Relaxed structures: amorphous SiO2/HfO2 with an oxide layer of 75% Sc and 25% Ca

Each slab has the added oxide between SiO2 below and HfO2 above. Learned potentials melted, quenched and relaxed it. DFT then relaxed only its middle, for up to 12 steps.

A slab (Ca2Hf24O107Sc6Si24), relaxed in r2SCAN:
163
Lattice="10.5 0 0 0 10.5 0 0 0 29" pbc="T T F"
O 2.688 8.373 5.344
O 8.114 7.74 5.441
O 5.634 8.903 5.383
O 8.917 5.226 5.676
O 0.233 7.231 5.665
O 9.83 2.774 5.888
O 2.514 5.866 6.013
Si 4.132 8.754 6.045
O 7.098 3.295 6.092
Si 9.237 6.753 6.104
O 1.936 1.716 6.164
Si 1.753 7.309 6.191
Si 7.04 8.724 6.188
O 4.945 4.82 6.334
O 4.581 2.198 6.353
Si 8.638 3.799 6.389
O 7.721 10.191 6.407
Si 0.407 1.832 6.715
O 3.812 10.216 6.653
O 10.269 0.332 6.76
Si 5.612 3.394 6.757
Si 3.354 1.25 6.865
Si 3.883 5.871 6.909
O 4.424 7.41 6.934
Si 8.854 0.055 7.519
O 9.16 6.843 7.727
O 6.888 8.104 7.709
O 1.863 7.658 7.811
O 8.757 3.938 8.016
O 0.353 2.418 8.254
O 3.043 1.366 8.433
O 8.46 1.379 8.369
O 5.71 3.415 8.362
O 3.432 5.638 8.464
Si 8.254 7.881 8.581
O 9.001 9.326 8.564
Si 9.342 2.672 8.847
Si 2.546 6.866 9.089
O 1.196 6.26 9.805
Si 5.391 3.802 9.899
Si 3.274 1.563 10.022
O 8.415 7.073 9.98
O 3.664 7.63 9.986
Sc 9.831 5.563 10.075
O 4.07 2.973 10.329
O 9.55 3.365 10.28
O 5.163 5.354 10.294
O 4.241 0.333 10.56
O 6.671 3.335 10.759
Si 4.436 6.597 11.007
O 2.07 1.677 11.063
O 6.47 10.012 11.667
O 5.637 7.32 11.795
O 3.143 6.152 11.896
Si 4.985 0.175 11.984
O 0.29 5.45 12.135
O 8.306 4.808 12.201
Si 7.054 3.7 12.301
Si 6.098 8.659 12.538
Si 1.834 5.793 12.738
Sc 2.809 2.422 12.798
O 4.696 1.45 12.918
Ca 9.631 1.655 13.017
O 4.647 9.367 13.026
O 7.523 2.363 13.089
O 5.845 4.218 13.207
Si 9.549 5.015 13.209
O 2.376 4.411 13.456
O 7.383 8.379 13.477
O 1.371 1.625 13.738
O 1.505 6.808 13.897
O 10.019 3.788 14.074
O 9.147 6.348 14.127
Sc 5.833 2.566 14.473
Si 7.896 7.357 14.636
O 0.188 9.182 14.646
O 3.822 2.97 14.838
Ca 2.31 9.989 14.751
Si 3.099 4.385 14.992
O 6.545 6.621 15.055
O 9.501 1.312 15.312
O 4.079 5.633 15.299
Hf 0.376 7.372 15.425
Sc 0.571 2.502 15.536
O 8.683 8.088 15.83
O 6.481 1.313 15.87
O 1.804 4.403 15.97
Si 5.522 5.83 16.031
Sc 9.638 10.076 16.084
O 1.741 1.019 16.212
O 1.991 8.168 16.165
O 6.164 4.375 16.358
O 5.413 6.701 17.414
O 0.247 6.565 17.458
Hf 7.077 1.12 17.671
O 0.472 2.811 17.719
O 8.337 9.94 17.743
O 8.333 2.867 17.823
O 0.387 9.836 17.767
O 2.984 2.923 17.999
O 2.804 6.323 18.035
Hf 1.711 4.588 18.083
O 7.969 6.25 18.062
O 2.967 9.831 18.051
Hf 1.836 1.108 18.155
Hf 7.053 4.393 18.241
Hf 1.729 8.129 18.165
Sc 6.964 8.174 18.243
O 5.845 10.1 18.259
O 5.922 2.465 18.611
Hf 9.554 6.402 19.32
Hf 9.65 2.799 19.385
O 0.235 4.694 19.436
O 5.482 4.768 19.45
Hf 4.319 6.408 19.37
Hf 9.608 9.891 19.421
Hf 4.275 3.016 19.499
Hf 4.347 9.721 19.473
O 0.389 1.095 19.639
O 5.534 7.999 19.633
O 0.257 8.069 19.609
O 8.32 1.1 19.848
O 8.264 8.193 19.832
O 3.358 1.121 19.858
O 8.291 4.491 19.918
O 2.973 4.635 19.898
O 3.021 8.097 19.895
O 9.467 6.362 21.55
O 4.212 2.867 21.55
O 9.463 2.859 21.553
O 4.218 6.359 21.551
O 4.217 9.857 21.553
O 9.466 9.859 21.552
O 1.687 2.86 21.748
O 6.938 2.861 21.747
O 1.693 6.362 21.742
O 6.942 6.362 21.75
O 1.691 9.861 21.748
O 6.941 9.86 21.744
Hf 2.803 1.111 22.037
Hf 8.055 1.111 22.037
Hf 2.806 4.612 22.035
Hf 8.054 4.611 22.036
Hf 2.81 8.112 22.036
Hf 8.059 8.111 22.037
Hf 0.217 2.859 23.136
Hf 5.467 2.861 23.134
Hf 0.224 6.36 23.132
Hf 5.471 6.36 23.136
Hf 0.221 9.858 23.136
Hf 5.474 9.859 23.134
O 4.178 1.116 23.505
O 9.426 1.111 23.509
O 4.175 4.614 23.511
O 9.427 4.614 23.507
O 4.183 8.11 23.51
O 9.433 8.112 23.51
O 1.367 1.109 23.564
O 6.617 1.109 23.559
O 1.368 4.611 23.558
O 6.616 4.609 23.561
O 1.374 8.109 23.559
O 6.624 8.112 23.562

A slab (Ca2Hf24O107Sc6Si24), relaxed in r2SCAN:
163
Lattice="10.5 0 0 0 10.5 0 0 0 29" pbc="T T F"
O 8.064 9.692 5.272
O 6.904 7.275 5.513
O 8.141 2.042 5.713
O 1.685 6.778 5.783
O 9.667 7.594 5.787
O 1.143 9.414 5.777
O 4.306 6.373 5.909
Si 8.178 8.204 5.977
O 1.596 1.596 6.09
O 2.412 4.269 6.151
Si 8.206 0.493 6.266
Si 0.683 7.931 6.311
Si 2.838 5.842 6.436
O 10.346 3.455 6.465
Si 5.647 7.048 6.565
Si 0.858 0.258 6.658
Si 1.409 3.101 6.724
O 9.749 0.4 6.781
Si 8.802 3.103 6.79
O 8.108 4.556 6.965
O 5.395 8.51 7.294
O 6.993 0.261 7.361
O 7.948 8.412 7.597
O 6.148 6.028 7.713
O 0.767 7.976 7.941
O 2.857 6.079 8.03
Si 6.639 9.309 8.03
O 8.52 2.298 8.186
O 1.36 10.481 8.181
O 1.627 2.932 8.311
Si 7.375 5.182 8.282
Si 0.899 9.18 9.032
O 8.561 5.959 9.059
O 6.852 3.969 9.216
Si 7.699 2.634 9.525
O 6.121 9.421 9.515
O 3.81 2.73 9.633
Si 2.703 6.538 9.617
O 6.431 1.671 9.804
Si 2.286 3.366 9.754
O 1.947 8.032 9.892
O 10.222 9.697 10.016
O 2.202 4.992 10.119
Si 5.029 2.142 10.524
O 4.095 6.793 10.47
O 6.641 6.418 10.631
Si 8.26 6.358 10.594
O 8.683 2.775 10.792
O 1.53 2.516 10.934
O 8.815 7.79 10.932
Si 6.136 10.041 11.018
O 4.766 0.566 11.094
Si 9.135 9.326 11.189
O 7.773 10.233 11.203
Si 5.371 7.041 11.422
O 8.919 5.279 11.582
O 5.173 3.125 11.78
O 5.744 8.639 11.858
Si 8.952 3.735 12.089
Si 1.148 2.369 12.529
O 9.742 9.378 12.662
O 10.377 3.37 12.77
O 5.467 6.343 12.888
O 0.702 0.879 13.07
O 6.126 0.951 13.086
O 7.846 3.597 13.234
Sc 4.208 1.6 13.252
Sc 5.98 4.358 13.306
O 2.427 2.665 13.424
Si 10.022 0.011 13.785
O 8.768 1.075 13.847
O 3.876 8.425 13.784
Sc 5.796 8.236 14.093
Si 7.184 0.889 14.265
O 4.783 3.159 14.333
O 3.479 0.328 14.689
O 7.003 9.876 14.782
O 7.418 7.507 15.038
Si 3.458 9.242 15.094
O 10.061 9.692 15.199
O 6.746 4.746 15.336
Sc 8.963 3.033 15.425
O 7.099 1.952 15.502
O 9.496 4.945 15.728
Ca 2.278 1.976 15.797
O 2.084 8.797 15.792
O 10.49 1.888 15.92
O 4.764 8.787 16.082
Hf 5.492 3.283 16.18
Hf 7.966 6.103 16.191
Sc 8.249 9.272 16.233
O 4.367 4.777 16.834
O 4.329 1.84 16.865
O 9.27 7.629 16.926
Hf 0.575 8.786 17.03
O 8.887 3.013 17.59
Ca 0.137 5.045 17.687
O 9.419 10.215 17.73
O 1.444 0.045 17.802
O 1.388 3.099 17.843
O 6.689 6.753 17.841
O 6.841 10.027 17.813
O 1.277 7.051 17.861
Hf 10.358 1.582 17.973
Hf 5.384 8.567 18.024
O 6.222 3.383 18.166
Sc 5.201 1.248 18.525
Hf 5.146 5.314 18.523
O 4.136 7.138 18.712
O 4.188 9.932 18.751
O 8.831 5.192 19.048
Hf 7.844 3.3 19.388
Hf 2.316 6.733 19.52
Hf 8.064 10.224 19.517
O 9.031 1.551 19.6
O 3.638 1.758 19.615
Hf 2.347 3.293 19.58
O 3.602 4.86 19.621
Hf 7.937 6.894 19.632
Hf 2.438 10.482 19.559
O 9.058 8.493 19.751
O 6.455 8.508 19.938
O 6.574 1.475 19.989
O 1.113 1.561 19.989
O 1.134 5.069 19.967
O 1.637 8.619 19.997
O 6.52 5.116 20.069
O 2.41 3.315 21.659
O 7.665 3.312 21.667
O 2.414 6.811 21.659
O 7.665 6.805 21.663
O 2.41 10.309 21.658
O 7.659 10.315 21.666
O 5.135 3.311 21.852
O 10.386 3.315 21.863
O 5.138 6.811 21.86
O 10.386 6.815 21.855
O 5.134 10.314 21.861
O 10.38 10.312 21.85
Hf 0.996 1.561 22.139
Hf 6.25 1.563 22.15
Hf 1.001 5.066 22.144
Hf 6.252 5.061 22.147
Hf 0.999 8.565 22.14
Hf 6.248 8.563 22.147
Hf 3.662 3.311 23.243
Hf 3.662 6.81 23.246
Hf 8.915 6.812 23.248
Hf 3.659 10.311 23.245
Hf 8.913 10.311 23.247
Hf 8.914 3.312 23.253
O 2.363 1.561 23.611
O 7.616 1.566 23.626
O 2.364 5.067 23.621
O 7.617 5.061 23.625
O 2.367 8.563 23.615
O 7.619 8.561 23.617
O 4.804 1.566 23.671
O 10.058 1.557 23.667
O 4.806 5.057 23.666
O 10.06 5.067 23.672
O 4.808 8.561 23.671
O 10.061 8.564 23.668

A slab (Ca2Hf24O107Sc6Si24), relaxed in r2SCAN:
163
Lattice="10.5 0 0 0 10.5 0 0 0 29" pbc="T T F"
O 3.106 8.949 5.362
O 0.48 10.253 5.391
O 5.95 8.423 5.513
O 4.925 0.256 5.843
Si 4.584 9.181 6.04
O 8.492 9.428 5.95
O 8.967 1.576 6.092
Si 1.683 9.349 6.085
O 7.892 6.78 6.188
Si 9.61 0.079 6.27
Si 7.364 8.308 6.358
O 0.907 7.991 6.479
O 6.48 2.259 6.606
O 8.209 4.13 6.782
O 10.202 5.732 6.901
Si 5.309 1.259 7.047
Si 8.014 2.541 7.014
Si 8.597 5.654 7.132
O 3.987 2.076 7.415
O 2.145 10.183 7.397
Si 0.682 6.831 7.557
O 4.511 8.769 7.634
O 10.131 0.107 7.827
O 2.105 6.207 7.929
O 7.072 8.589 7.941
O 5.833 0.377 8.31
Si 1.116 0.447 8.39
O 1.533 2.036 8.375
O 8.243 2.182 8.586
Si 3.064 2.583 8.614
Si 5.747 9.278 8.58
O 3.358 4.165 8.681
O 8.265 6.064 8.682
O 0.012 7.313 8.962
Si 2.675 5.5 9.248
O 3.517 1.713 9.941
O 3.603 6.645 9.928
O 3.601 9.4 9.936
O 1.365 0.079 9.967
Si 7.936 2.688 10.102
O 7.236 4.138 10.06
Si 7.761 5.663 10.153
O 6.104 9.044 10.15
Si 2.954 0.3 10.514
O 1.609 5.06 10.469
O 6.449 6.502 10.632
O 9.44 2.775 10.695
Sc 0.097 6.995 10.839
Si 3.375 8.012 10.786
O 7.011 1.901 11.235
O 8.966 5.955 11.159
Si 6.156 7.923 11.303
O 1.953 8.029 11.526
O 4.61 7.997 11.901
O 9.859 8.588 11.906
O 2.863 0.203 12.082
Si 1.613 4.519 12.051
Si 9.783 2.468 12.248
Sc 0.908 10.035 12.324
O 10.121 0.956 12.528
O 0.733 3.248 12.451
O 7.218 8.229 12.492
O 3.119 4.443 12.616
O 0.671 5.716 12.668
Si 6.863 2.453 12.801
O 5.682 3.611 12.877
Si 8.733 8.38 13.029
O 8.433 2.957 13.104
Si 4.492 4.501 13.542
O 5.019 6.024 13.757
O 6.364 1.388 13.923
O 9.29 7.046 13.925
Ca 3.438 8.641 13.913
Si 0.305 6.364 14.1
O 8.802 9.586 14.071
O 1.582 9.866 14.134
O 1.661 7.156 14.43
O 4.113 4.161 15.122
O 0.09 5.579 15.511
O 3.952 10.442 15.499
Si 8.978 9.909 15.648
Hf 5.733 0.837 15.744
Hf 5.42 6.116 15.728
O 7.099 4.89 15.81
Hf 1.83 0.276 15.859
O 10.265 0.366 15.949
Sc 8.461 6.472 15.932
O 6.776 7.49 15.922
O 3.768 7.283 16.137
O 7.468 10.377 16.116
O 2.137 2.316 16.326
Hf 1.864 6.844 16.434
O 9.239 8.492 16.453
O 1.445 8.722 16.568
O 5.585 2.555 16.791
Hf 3.625 3.429 17.057
Ca 0.135 3.506 17.111
O 8.608 2.66 17.507
O 2.198 4.951 17.538
O 5.161 5.115 17.649
O 8.799 5.34 17.629
Hf 7.147 3.945 17.666
O 5.456 0.016 17.76
O 2.072 10.447 17.912
Hf 0.06 9.146 18.149
Sc 7.274 9.304 18.117
O 9.004 10.493 18.137
Sc 3.883 9.171 18.2
O 0.591 7.084 18.34
O 5.725 8.029 18.621
O 3.677 2.329 18.793
O 3.27 7.37 18.956
O 8.771 8.107 18.994
O 0.21 2.248 19.102
Hf 8.819 1.534 19.274
O 6.896 2.591 19.337
Sc 1.87 1.177 19.447
Hf 5.372 1.238 19.402
Hf 1.967 5.91 19.419
Hf 5.21 6.294 19.356
Hf 9.063 6.251 19.375
O 7.13 5.371 19.639
O 7.084 10.477 19.845
O 3.692 4.998 19.939
O 0.158 5.073 19.915
O 0.386 10.098 19.901
O 3.81 10.314 19.876
O 1.923 1.033 21.508
O 5.424 1.032 21.512
O 8.925 1.034 21.511
O 1.925 6.285 21.517
O 5.425 6.28 21.515
O 8.928 6.285 21.514
O 1.928 3.757 21.707
O 5.427 3.754 21.708
O 8.928 3.757 21.712
O 1.928 9.005 21.71
O 5.428 9.004 21.706
O 8.926 9.005 21.708
Hf 0.177 4.872 21.999
Hf 3.678 4.871 21.997
Hf 7.177 4.869 21.996
Hf 0.176 10.12 21.993
Hf 3.678 10.118 21.992
Hf 7.178 10.12 21.995
Hf 1.927 2.282 23.094
Hf 5.426 2.282 23.098
Hf 8.927 2.282 23.097
Hf 1.926 7.534 23.102
Hf 5.426 7.533 23.098
Hf 8.926 7.534 23.099
O 0.176 0.987 23.465
O 3.676 0.986 23.462
O 7.178 0.986 23.469
O 0.179 3.427 23.521
O 3.677 3.428 23.522
O 7.176 3.428 23.523
O 0.176 6.238 23.473
O 3.678 6.237 23.47
O 7.177 6.237 23.468
O 0.176 8.681 23.521
O 3.678 8.679 23.522
O 7.175 8.678 23.523

A slab (Ca2Hf24O107Sc6Si24), relaxed in r2SCAN:
163
Lattice="10.5 0 0 0 10.5 0 0 0 29" pbc="T T F"
O 5.563 3.87 5.374
O 8.309 4.967 5.388
O 2.836 3.386 5.608
O 0.028 6.51 5.647
O 0.514 9.245 5.763
O 0.252 3.848 5.871
O 1.137 1.319 6.066
Si 7.028 4.199 6.076
Si 9.777 5.136 6.11
Si 4.324 3.213 6.25
O 6.629 0.207 6.268
O 9.182 0.542 6.287
O 7.637 2.713 6.284
Si 1.472 2.885 6.344
O 4.456 1.588 6.379
O 4.326 9.26 6.427
Si 0.607 7.782 6.478
Si 0.201 0.11 6.599
Si 5.103 0.162 6.82
Si 7.81 1.194 6.784
O 2.194 7.564 6.796
O 6.644 5.121 7.371
Si 3.623 8.075 7.366
O 4.559 6.758 7.58
O 4.365 4.037 7.673
O 9.522 5.233 7.697
O 10.154 7.907 7.801
O 1.792 2.909 7.936
Si 5.218 5.362 8.139
O 0.399 10.289 8.22
O 5.194 0.178 8.428
O 7.838 1.337 8.386
O 3.38 8.829 8.792
Si 10.381 8.952 9.033
Si 9.622 4.844 9.248
Si 1.862 3.438 9.42
O 8.405 3.8 9.412
Si 4.679 9.608 9.517
Si 8.173 2.216 9.678
O 0.404 4.001 9.74
O 5.648 5.422 9.676
O 6.013 8.7 9.71
O 2.906 4.623 9.838
O 8.784 8.886 9.797
O 9.701 6.159 10.173
O 0.818 8.316 10.162
O 2.183 2.197 10.414
O 9.429 1.568 10.517
Si 7.362 8.598 10.647
O 6.891 2.292 10.671
O 4.271 10.329 10.896
Si 0.256 7.05 11.063
Si 5.855 5.864 11.221
Si 2.881 5.261 11.346
O 6.961 7.071 11.302
O 1.583 6.185 11.451
O 4.261 6.052 11.667
O 7.216 9.74 11.805
Si 2.155 2.389 12.012
Si 9.599 1.894 12.12
Si 7.156 3.113 12.061
O 6.322 4.51 12.086
O 8.755 3.305 12.312
O 2.722 3.922 12.361
O 10.009 7.569 12.361
Si 3.961 10.419 12.49
O 0.653 2.117 12.552
O 3.263 1.441 12.725
O 8.851 0.778 13.017
O 3.051 9.235 12.98
Si 7.16 0.274 13.091
O 6.624 1.993 13.133
O 5.327 0.014 13.412
Ca 4.674 3.052 14.023
O 5.223 6.689 14.137
O 1.973 6.779 14.239
Sc 0.11 7.414 14.195
Sc 3.678 7.882 14.334
O 7.344 10.107 14.589
O 10.345 5.568 15.124
O 7.034 4.434 15.293
O 10.302 8.812 15.548
O 3.813 4.348 15.619
Hf 5.63 0.114 15.737
O 4.502 1.754 15.829
Hf 5.583 5.808 15.805
O 4.189 9.218 15.772
Sc 9.015 0.007 15.878
Hf 2.026 5.534 15.86
O 7.477 6.886 16.048
Hf 8.661 5.277 16.105
O 3.581 6.787 16.256
O 7.246 1.191 16.547
O 10.122 1.437 16.606
O 1.828 3.88 17.195
Hf 3.776 2.965 17.424
O 1.271 6.526 17.362
O 8.815 3.799 17.544
Sc 0.194 8.177 17.49
O 5.587 4.218 17.565
O 5.619 6.895 17.619
O 8.819 9.323 17.578
O 5.808 9.472 17.593
Hf 3.934 8.242 17.689
O 2.042 9.13 17.667
Hf 7.029 2.658 17.927
O 9.184 6.541 17.875
Hf 0.438 2.558 18.002
Hf 7.447 7.742 18.021
O 2.352 1.593 18.164
O 5.158 1.731 18.401
O 7.518 1.181 19.233
Ca 1.966 5.402 19.2
O 3.782 6.774 19.212
Hf 1.875 10.39 19.205
Hf 5.782 0.065 19.309
Sc 8.804 5.028 19.33
Hf 5.326 5.451 19.262
Sc 9.058 10.375 19.335
O 0.169 1.1 19.352
O 3.804 3.97 19.452
O 7.196 6.372 19.48
O 3.847 9.593 19.51
O 0.125 3.938 19.589
O 0.257 9.016 19.599
O 7.187 3.804 19.701
O 7.259 9.089 19.715
O 1.987 10.285 21.341
O 5.492 10.283 21.34
O 8.991 10.287 21.341
O 1.996 5.035 21.354
O 5.495 5.035 21.354
O 8.998 5.04 21.36
O 1.991 2.509 21.546
O 5.494 2.508 21.543
O 8.994 2.512 21.549
O 1.996 7.756 21.538
O 5.494 7.754 21.539
O 8.995 7.758 21.547
Hf 0.244 3.626 21.842
Hf 3.744 3.624 21.834
Hf 7.244 3.626 21.84
Hf 0.246 8.874 21.823
Hf 3.745 8.872 21.82
Hf 7.243 8.871 21.825
Hf 1.991 1.034 22.929
Hf 5.492 1.034 22.927
Hf 8.991 1.034 22.93
Hf 1.998 6.289 22.936
Hf 5.495 6.287 22.937
Hf 8.997 6.291 22.943
O 0.252 4.993 23.317
O 3.747 4.992 23.309
O 7.245 4.992 23.314
O 0.239 10.239 23.298
O 3.742 10.241 23.292
O 7.241 10.239 23.297
O 0.242 2.18 23.363
O 3.742 2.181 23.358
O 7.241 2.181 23.362
O 0.249 7.437 23.356
O 3.746 7.437 23.357
O 7.243 7.435 23.358

A slab (Ca2Hf24O107Sc6Si24), relaxed in r2SCAN:
163
Lattice="10.5 0 0 0 10.5 0 0 0 29" pbc="T T F"
O 8.124 0.929 5.346
O 9.106 3.44 5.547
O 7.974 6.078 5.49
O 0.269 1.223 5.618
O 7.489 8.835 5.563
O 5.513 0.102 5.659
Si 9.298 1.867 5.984
Si 7.098 10.354 6.008
O 2.879 0.58 6.158
Si 7.268 7.373 6.244
O 4.642 2.486 6.251
Si 8.251 4.642 6.269
O 5.643 7.14 6.283
O 1.047 9.253 6.423
Si 1.318 0.357 6.539
Si 4.408 0.924 6.543
O 6.774 4.021 6.468
O 4.247 4.987 6.505
O 2.831 7.26 6.602
Si 5.257 3.793 6.937
Si 4.265 6.544 6.925
Si 1.547 7.996 7.329
O 7.22 0.104 7.62
O 9.171 1.807 7.604
O 0.276 7.023 7.612
O 9.016 5.047 7.658
O 8.074 7.434 7.677
O 4.71 0.629 8.133
O 1.049 0.831 8.075
Si 9.333 6.546 8.232
O 5.75 8.758 8.436
O 5.366 3.629 8.55
O 4.401 6.579 8.547
O 2.059 8.61 8.736
Si 6.03 10.327 8.673
Si 10.263 1.562 8.757
O 2.837 3.448 9.11
O 0.329 3.099 9.275
Si 4.276 2.986 9.509
Si 5.116 7.644 9.503
O 1.793 5.762 9.676
O 9.084 6.602 9.834
O 9.45 0.834 9.94
Si 1.536 4.092 9.88
O 6.69 0.325 10.079
Si 2.23 7.454 10.069
O 6.432 7.155 10.29
O 3.828 7.834 10.48
O 8.429 9.015 10.458
Si 8.219 0.096 10.728
Si 7.991 7.49 10.672
O 4.543 2.216 10.791
O 1.764 3.645 11.415
O 1.371 7.734 11.359
O 8.382 0.533 12.274
O 7.949 7.205 12.261
Sc 3.427 2.24 12.544
O 10.099 5.658 12.462
O 2.978 0.389 12.828
Sc 0.63 4.012 13.062
Si 8.827 6.255 13.264
Sc 0.989 7.281 13.269
O 5.039 2.927 13.407
O 6.6 9.713 13.533
O 3.844 8.452 13.688
Si 7.754 0.298 13.795
O 7.786 5.203 13.851
Sc 5.733 8.044 13.914
Si 2.792 9.672 13.864
O 9.858 2.912 14.024
O 2.25 3.138 13.982
O 1.302 9.051 13.963
O 1.664 5.562 14.229
O 7.197 1.737 14.427
O 9.569 7.207 14.368
Si 5.024 3.325 14.947
Hf 8.294 3.617 14.986
Si 2.539 4.412 15.015
O 4.134 4.701 15.029
O 8.617 10.445 15.157
O 2.946 10.332 15.389
O 6.125 7.626 15.706
O 4.345 2.084 15.8
O 6.312 3.638 15.916
Ca 0.227 1.327 15.999
O 9.305 4.831 16.217
Si 4.045 0.585 16.305
O 2.072 3.928 16.432
Sc 9.408 6.78 16.387
O 5.494 10.334 16.379
Hf 7.228 1.096 16.471
O 8.766 2.377 16.643
Hf 6.034 8.484 17.453
O 7.978 7.517 17.649
O 0.178 7.67 17.623
O 3.355 0.507 17.738
O 4.149 8.078 17.857
Ca 2.102 9.036 17.876
O 7.593 10.155 17.916
O 0.211 10.44 17.886
O 0.58 2.563 17.969
O 4.029 5.276 17.997
O 6.618 2.11 18.187
Hf 9.417 3.841 18.217
Hf 5.662 4.056 18.191
O 7.549 4.851 18.161
O 0.525 5.092 18.23
Sc 9.314 9.008 18.449
Hf 2.277 3.846 18.47
O 4.173 2.845 18.735
O 5.992 7.535 19.377
Hf 0.418 1.17 19.519
O 9.06 2.28 19.524
Hf 4.013 6.675 19.453
Hf 7.49 0.942 19.628
Hf 7.636 6.355 19.58
Hf 0.541 6.517 19.621
O 2.211 7.594 19.58
Hf 3.722 1.104 19.659
O 2.071 2.361 19.9
O 9.282 7.58 19.895
O 5.616 0.162 20.015
O 5.76 5.008 20.007
O 9.261 5.006 20.047
O 2.136 10.346 20.016
O 2.298 5.132 20.063
O 9.186 10.303 20.07
O 0.455 1.009 21.707
O 3.955 1.016 21.703
O 7.455 1.016 21.705
O 0.459 6.259 21.71
O 3.956 6.267 21.708
O 7.455 6.269 21.711
O 0.457 3.733 21.901
O 3.956 3.741 21.904
O 7.459 3.743 21.898
O 0.456 8.983 21.892
O 3.957 8.99 21.905
O 7.455 8.99 21.904
Hf 2.206 4.855 22.193
Hf 5.707 4.859 22.189
Hf 9.21 4.857 22.192
Hf 2.205 10.103 22.185
Hf 5.705 10.107 22.191
Hf 9.207 10.105 22.186
Hf 0.455 2.266 23.292
Hf 3.955 2.268 23.289
Hf 7.456 2.272 23.288
Hf 0.456 7.521 23.29
Hf 3.955 7.518 23.294
Hf 7.455 7.522 23.295
O 2.204 0.973 23.657
O 5.703 0.978 23.66
O 9.205 0.976 23.659
O 2.204 3.415 23.721
O 5.708 3.419 23.713
O 9.206 3.418 23.718
O 2.208 6.226 23.665
O 5.704 6.228 23.663
O 9.206 6.228 23.663
O 2.201 8.668 23.716
O 5.706 8.67 23.722
O 9.21 8.67 23.715

A slab (Ca2Hf24O107Sc6Si24), relaxed in r2SCAN:
163
Lattice="10.5 0 0 0 10.5 0 0 0 28" pbc="T T F"
O 4.651 5.591 5.138
O 7.371 4.934 5.166
O 1.428 1.684 5.414
O 9.384 2.866 5.408
O 2.756 3.813 5.374
O 6.246 7.569 5.353
O 9.777 0.232 5.678
Si 6.162 5.963 5.655
O 4.251 1.66 5.84
Si 10.389 1.69 5.982
O 6.855 2.518 6.018
Si 8.045 3.649 5.995
Si 3.29 5.213 5.957
O 2.093 6.323 5.969
O 6.211 10.37 5.979
Si 2.782 2.344 6.062
O 8.3 8.687 6.126
O 0.492 8.458 6.316
Si 6.706 8.83 6.299
Si 5.757 1.38 6.453
Si 9.676 9.382 6.562
Si 1.117 7.121 7.008
O 6.214 5.723 7.261
O 8.59 4.231 7.434
O 3.717 4.89 7.487
O 10.267 6.33 7.494
O 10.495 1.789 7.614
O 2.528 2.356 7.681
O 6.161 8.542 7.796
O 5.701 1.542 8.066
O 9.468 9.701 8.132
O 0.676 4.146 8.298
Si 9.78 4.975 8.26
Si 5.046 5.304 8.293
O 2.06 7.514 8.279
Si 1.121 2.605 8.455
O 5.279 3.947 9.153
Si 6.44 7.785 9.218
O 5.279 6.598 9.25
O 8.099 7.82 9.252
Si 5.266 2.344 9.377
Si 9.247 8.967 9.55
Si 1.8 8.377 9.654
O 2.381 9.909 9.657
O 9.196 5.072 9.773
O 3.895 1.69 9.934
O 1.312 1.903 9.9
O 0.203 8.356 9.941
Si 2.534 0.911 10.343
O 6.414 2.064 10.473
O 8.853 10.043 10.697
O 2.572 7.487 10.794
O 6.211 8.202 10.814
Si 9.39 5.459 11.353
O 0.412 6.027 11.382
O 2.947 4.936 11.599
Si 1.961 6.195 11.698
O 8.251 6.594 11.683
O 2.539 0.733 11.949
O 5.615 5.896 11.933
Si 6.742 7.068 11.936
Si 6.218 1.665 12.01
O 5.137 0.465 12.208
Si 8.845 10.454 12.281
O 9.259 4.396 12.543
O 7.57 0.979 12.577
Sc 4.194 7.616 12.689
O 5.705 2.89 12.937
Sc 4.44 4.516 12.899
Si 3.724 0.297 12.996
O 10.041 0.704 13.013
O 2.251 6.893 13.133
O 8.631 9.024 13.071
O 6.325 7.779 13.345
O 3.655 9.268 13.435
O 3.712 1.248 14.296
O 4.426 6.299 14.288
O 3.084 4.194 14.458
Hf 9.434 4.468 14.566
Si 8.822 8.972 14.683
O 0.317 2.976 14.831
Sc 9.559 1.335 14.89
Sc 2.25 2.492 14.886
O 0.415 5.764 14.85
Ca 6.197 1.421 14.962
O 7.524 5.175 14.978
Hf 2.322 6.18 15.069
Hf 6.264 6.676 15.13
O 10.378 8.988 15.09
O 8.165 2.724 15.247
O 8.028 10.312 15.29
O 8.033 7.817 15.531
O 2.576 7.883 16.221
O 5.607 7.974 16.54
O 10.42 0.871 16.601
O 5.68 2.714 16.779
O 9.37 4.584 16.813
O 5.676 5.331 16.757
O 5.672 0 16.862
O 2.38 2.667 16.852
Hf 7.412 3.932 16.943
O 2.384 5.223 16.911
Hf 0.706 9.3 16.895
O 2.451 10.425 16.901
Hf 4.011 9.141 17.212
Hf 7.337 9.185 17.189
Sc 4.048 3.853 17.35
Sc 0.66 3.86 17.396
O 9.267 9.412 17.606
O 7.817 2.236 18.087
O 0.77 7.682 18.105
Hf 9.427 0.915 18.43
Hf 5.807 1.33 18.448
Ca 9.313 6.523 18.367
O 7.318 7.651 18.439
Hf 2.277 1.273 18.481
Hf 5.748 6.437 18.499
Hf 2.273 6.482 18.512
O 3.998 7.666 18.582
O 0.477 2.356 18.676
O 4.056 2.372 18.745
O 7.313 4.976 18.77
O 0.721 5.122 18.936
O 4.075 5.109 18.942
O 0.737 10.323 18.925
O 4.096 10.339 18.902
O 7.394 10.408 18.897
O 2.318 0.991 20.584
O 5.812 0.989 20.578
O 9.321 0.993 20.576
O 2.318 6.24 20.58
O 5.815 6.24 20.58
O 9.319 6.243 20.578
O 2.316 3.718 20.774
O 5.813 3.719 20.769
O 9.315 3.721 20.77
O 2.318 8.966 20.772
O 5.814 8.969 20.776
O 9.318 8.973 20.772
Hf 0.565 4.837 21.063
Hf 4.064 4.838 21.065
Hf 7.564 4.838 21.063
Hf 0.569 10.089 21.064
Hf 4.066 10.087 21.069
Hf 7.566 10.086 21.063
Hf 2.315 2.253 22.165
Hf 5.814 2.252 22.159
Hf 9.315 2.251 22.158
Hf 2.316 7.502 22.163
Hf 5.816 7.501 22.164
Hf 9.317 7.504 22.16
O 0.566 0.963 22.535
O 4.067 0.964 22.538
O 7.567 0.962 22.529
O 0.566 6.214 22.532
O 4.065 6.213 22.535
O 7.567 6.213 22.532
O 0.563 3.404 22.589
O 4.066 3.405 22.591
O 7.563 3.402 22.585
O 0.566 8.656 22.589
O 4.064 8.654 22.596
O 7.566 8.654 22.589
